Relaxed point defects in Ca2Pd2Bi (Fdd2)

Each is one defect in a periodic cell, named by the atoms that it adds and removes. Nearby atoms may have rearranged, and its site needn't be the most stable one. Unless it was free, the lattice is the bulk crystal's, which may come from another functional.

One Ca vacancy (Bi10Ca19Pd20), relaxed in r2SCAN:
49
Lattice="0 8.5643 13.9535 -5.0024 0 -13.9535 0 0 27.907" pbc="T T T"
Pd -4.181 2.076 -6.76
Ca -4.183 3.447 -4.103
Ca -1.674 0.856 -2.697
Pd -4.195 2.131 -1.219
Pd -1.61 2.186 0.117
Ca -4.093 3.28 1.527
Bi -4.983 0.01 2.814
Bi -2.515 4.29 4.241
Pd -4.244 2.133 4.446
Bi -0.043 0.038 5.595
Pd -3.388 6.393 5.764
Pd -1.727 2.232 5.875
Ca -0.803 5.178 7.036
Ca -4.22 3.465 7.097
Bi -5.001 0.007 8.354
Ca -1.701 0.843 8.486
Ca -3.319 7.719 8.457
Bi -2.492 4.301 9.8
Pd -4.191 2.103 9.956
Pd -0.796 6.474 9.957
Bi -4.969 8.563 11.195
Pd -1.69 2.16 11.342
Pd -3.281 6.387 11.405
Ca -4.184 3.412 12.631
Ca -0.782 5.106 12.672
Ca -1.696 0.8 14.034
Bi -0.037 8.502 13.991
Ca -3.222 7.751 14.187
Pd -4.132 2.05 15.43
Bi -2.534 4.242 15.355
Pd -0.695 6.228 15.477
Pd -1.696 2.155 16.927
Pd -3.499 6.175 16.995
Ca -4.314 3.228 18.161
Ca -0.854 5.016 18.2
Ca -3.251 7.871 19.49
Ca -1.703 0.863 19.631
Bi -2.546 4.286 20.905
Pd -0.855 6.481 21.096
Pd -1.686 2.215 22.536
Pd -3.31 6.396 22.501
Ca -0.814 5.172 23.805
Ca -3.312 7.716 25.205
Bi -2.466 4.279 26.531
Pd -0.766 6.469 26.725
Pd -3.261 6.389 28.104
Ca -0.847 5.21 29.404
Ca -3.414 7.785 30.797
Pd -0.916 6.556 32.306
